Relaxed structures from a DFT study of the aqueous equilibrium [Cu(H2O)6]²⁺ + C3H10N2 ⇌ [Cu(C3H10N2)(H2O)3]²⁺ + 3 H2O; ligand, in any protonation state: 1,3-diaminopropane

They can include metastable forms and fragments. Learned potentials proposed many of the starting structures.

A dissolved species (3 C, 1 Cu, 18 H, 2 N and 4 O atoms, charge +2, doublet), relaxed in B3LYP-D4 in a continuum of water:
28
pbc="F F F"
Cu 0.847 -0.24 -0.096
N 0.042 1.139 1.139
C -1.275 1.7 0.764
C -2.342 0.621 0.623
C -2.125 -0.342 -0.537
N -0.921 -1.182 -0.35
H -0.021 0.698 2.063
H 0.725 1.894 1.235
H -1.588 2.431 1.527
H -1.15 2.243 -0.185
H -3.312 1.12 0.474
H -2.423 0.054 1.568
H -2.006 0.212 -1.48
H -3.007 -0.994 -0.645
H -1.046 -1.789 0.465
H -0.809 -1.808 -1.152
O 1.847 -1.638 -1.276
O 2.731 0.59 0.221
O 0.71 1.136 -2.027
O 1.471 -1.784 1.681
H 1.87 -2.511 -0.851
H 1.453 -1.786 -2.151
H 2.799 1.529 -0.02
H 3.395 0.139 -0.328
H 1.405 0.953 -2.678
H -0.12 1.024 -2.517
H 2.126 -1.395 2.281
H 0.724 -2.015 2.255

A dissolved species (3 C, 1 Cu, 16 H, 2 N and 3 O atoms, charge +2, doublet), relaxed in B3LYP-D4 in a continuum of water:
25
pbc="F F F"
Cu 0.298 -0.868 -0.538
N -1.447 0.127 -0.611
C -1.668 1.156 0.431
C -0.603 2.244 0.399
C 0.797 1.769 0.766
N 1.346 0.821 -0.231
H -2.188 -0.577 -0.566
H -1.518 0.554 -1.541
H -1.671 0.647 1.407
H -2.664 1.606 0.285
H -0.895 3.027 1.115
H -0.586 2.72 -0.598
H 0.788 1.26 1.741
H 1.474 2.635 0.847
H 2.288 0.534 0.048
H 1.449 1.291 -1.137
O -0.596 -2.628 -1.175
O 2.064 -1.887 -0.857
O 0.089 -1.628 1.591
H 2.704 -1.471 -1.458
H -0.835 -2.636 -2.117
H 0.849 -2.156 1.883
H -1.412 -2.858 -0.701
H 0.029 -0.903 2.234
H 1.91 -2.777 -1.216

A dissolved species (3 C, 1 Cu, 14 H, 2 N and 2 O atoms, charge +2, doublet), relaxed in B3LYP-D4 in a continuum of water:
22
pbc="F F F"
Cu 0.46 0.787 0.743
N 1.357 -0.524 -0.472
C 0.584 -0.959 -1.661
C -0.728 -1.629 -1.279
C -1.732 -0.707 -0.601
N -1.252 -0.237 0.722
H 1.606 -1.341 0.099
H 2.245 -0.109 -0.772
H 0.399 -0.069 -2.283
H 1.202 -1.658 -2.248
H -0.527 -2.502 -0.632
H -1.192 -2.02 -2.198
H -1.924 0.182 -1.221
H -2.69 -1.235 -0.462
H -1.125 -1.039 1.351
H -1.963 0.355 1.161
O 2.155 1.887 0.859
O -0.332 2.251 1.931
H -0.513 1.961 2.842
H 2.135 2.555 1.566
H -1.172 2.623 1.61
H 3.008 1.428 0.944

A dissolved species (3 C, 1 Cu, 18 H, 2 N and 4 O atoms, charge +2, doublet), relaxed in B3LYP-D4 in a continuum of water:
28
pbc="F F F"
Cu 0.846 0.14 0.11
N -0.477 -1.223 0.791
C -1.907 -0.843 0.814
C -2.415 -0.433 -0.563
C -1.8 0.848 -1.114
N -0.358 0.694 -1.412
H -0.351 -2.06 0.213
H -0.172 -1.483 1.733
H -2.024 -0.014 1.528
H -2.501 -1.692 1.189
H -2.257 -1.26 -1.279
H -3.503 -0.284 -0.493
H -2.329 1.146 -2.033
H -1.905 1.667 -0.388
H -0.231 0 -2.157
H 0.013 1.574 -1.781
O 2.235 -0.352 1.588
O 0.151 1.877 1.586
O 2.289 1.492 -0.544
O 1.994 -1.6 -1.144
H 1.442 -1.977 -1.847
H 3.121 1.364 -0.059
H 1.885 -0.28 2.491
H -0.493 1.58 2.247
H 2.554 -1.266 1.507
H 0.885 2.239 2.106
H 2.78 -1.269 -1.606
H 2.528 1.416 -1.483

A dissolved species (3 C, 1 Cu, 16 H, 2 N and 3 O atoms, charge +2, doublet), relaxed in B3LYP-D4 in a continuum of water:
25
pbc="F F F"
Cu 0.299 -0.873 -0.536
N -1.444 0.123 -0.618
C -1.671 1.155 0.42
C -0.603 2.242 0.391
C 0.794 1.766 0.767
N 1.347 0.815 -0.225
H -2.187 -0.58 -0.575
H -1.51 0.547 -1.55
H -1.68 0.65 1.398
H -2.664 1.606 0.267
H -0.898 3.027 1.104
H -0.58 2.715 -0.607
H 0.778 1.258 1.743
H 1.471 2.631 0.851
H 2.288 0.527 0.061
H 1.458 1.284 -1.131
O -0.593 -2.633 -1.172
O 2.067 -1.891 -0.852
O 0.102 -1.63 1.595
H 2.705 -1.476 -1.457
H -0.835 -2.641 -2.113
H 0.907 -2.065 1.918
H -1.407 -2.866 -0.695
H -0.058 -0.908 2.224
H 1.913 -2.783 -1.207

A dissolved species with 12 outer waters (3 C, 1 Cu, 42 H, 2 N and 16 O atoms, charge +2, doublet), relaxed in B3LYP-D4 in a continuum of water:
64
pbc="F F F"
Cu -0.058 0.407 0
N -0.703 2.03 1.019
C -2.105 2.457 0.837
C -3.09 1.354 1.204
C -3.06 0.157 0.263
N -1.783 -0.578 0.307
H -0.541 1.81 2.013
H -0.078 2.805 0.787
H -2.297 3.347 1.459
H -2.24 2.754 -0.215
H -4.105 1.78 1.183
H -2.91 1.024 2.242
H -3.22 0.492 -0.772
H -3.884 -0.533 0.515
H -1.643 -1.02 1.225
H -1.807 -1.33 -0.394
O 0.783 -1.433 -0.295
O 1.762 1.374 -0.159
O -0.396 1.014 -2.208
O 2.24 -1.489 3.063
H 1.719 -1.582 -0.02
H 0.688 -1.837 -1.192
H 1.591 2.176 -0.721
H 2.471 0.861 -0.63
H 0.34 0.609 -2.72
H -1.232 0.707 -2.641
H 2.364 -0.595 3.456
H 1.263 -1.583 2.986
O 3.025 2.599 1.982
H 2.652 3.493 2.023
H 2.555 2.162 1.233
O 3.664 -0.088 -1.373
H 3.706 -0.776 -0.666
H 4.546 0.309 -1.425
O -0.354 1.1 3.838
H 0.607 1.153 4.066
H -0.832 1.445 4.606
O 1.811 -0.164 -3.428
H 2.18 0.108 -4.282
H 2.555 -0.139 -2.782
O 2.358 1.081 4.1
H 2.867 1.32 4.889
H 2.658 1.693 3.375
O -2.154 -2.323 -2.119
H -1.234 -2.484 -2.423
H -2.668 -3.131 -2.345
O 0.529 -2.458 -2.805
H 1.021 -1.703 -3.213
H 1.038 -3.258 -3.004
O -0.583 -1.479 2.959
H -0.974 -2.054 3.633
H -0.607 -0.57 3.347
O 0.821 3.401 -1.68
H 0.235 2.7 -2.051
H 1.339 3.728 -2.431
O 3.309 -1.868 0.649
H 3.578 -2.798 0.606
H 2.984 -1.715 1.583
O -3.634 -4.589 -2.756
H -4.425 -4.38 -3.278
H -3.976 -5.046 -1.971
O -2.633 0.011 -3.406
H -2.578 -0.871 -2.954
H -3.458 0.409 -3.089

A dissolved species with 12 outer waters (3 C, 1 Cu, 40 H, 2 N and 15 O atoms, charge +2, doublet), relaxed in B3LYP-D4 in a continuum of water:
61
pbc="F F F"
Cu 0.942 0.585 0.259
N -0.65 1.807 0.49
C -0.458 3.057 1.251
C 0.627 3.941 0.647
C 2.034 3.361 0.734
N 2.188 2.142 -0.084
H -1.396 1.248 0.916
H -0.962 2.017 -0.468
H -0.199 2.789 2.287
H -1.41 3.614 1.283
H 0.622 4.903 1.182
H 0.38 4.166 -0.405
H 2.272 3.102 1.777
H 2.766 4.117 0.405
H 3.131 1.762 0.026
H 2.08 2.359 -1.084
O -0.37 -0.985 -0.052
O 2.451 -0.62 -0.453
O 1.377 0.286 2.416
H 2.304 -0.73 -1.425
H -0.557 -0.992 -1.034
H 2.046 -0.397 2.658
H -1.258 -0.794 0.372
H 0.58 0.099 2.968
H 2.485 -1.53 -0.065
O -1.105 1.951 -2.503
H -1.658 2.451 -3.122
H -0.17 2.139 -2.767
O 2.611 -3.046 0.784
H 1.682 -3.361 0.909
H 3.104 -3.783 0.394
O -1.956 -2.49 2.9
H -2.379 -3.166 3.45
H -1.296 -2.961 2.337
O -0.854 -0.181 3.938
H -1.269 -1.018 3.621
H -1.507 0.508 3.742
O -0.871 -0.77 -2.653
H -1.095 0.193 -2.678
H -1.685 -1.261 -2.907
O 1.798 -0.612 -3.086
H 2.198 -1.146 -3.789
H 0.833 -0.827 -3.081
O 1.572 2.141 -3.036
H 1.897 2.593 -3.829
H 1.759 1.183 -3.177
O -0.07 -3.429 1.089
H -0.442 -4.128 0.529
H -0.185 -2.588 0.576
O -4.522 -1.109 -0.852
H -5.032 -0.336 -1.14
H -4.097 -1.452 -1.67
O 3.248 -1.634 3.045
H 3.14 -2.212 2.253
H 4.152 -1.288 2.986
O -3.228 -2.148 -3.12
H -3.141 -3.114 -3.072
H -3.686 -1.981 -3.96
O -2.703 -0.485 1.103
H -3.384 -0.722 0.428
H -2.689 -1.216 1.756
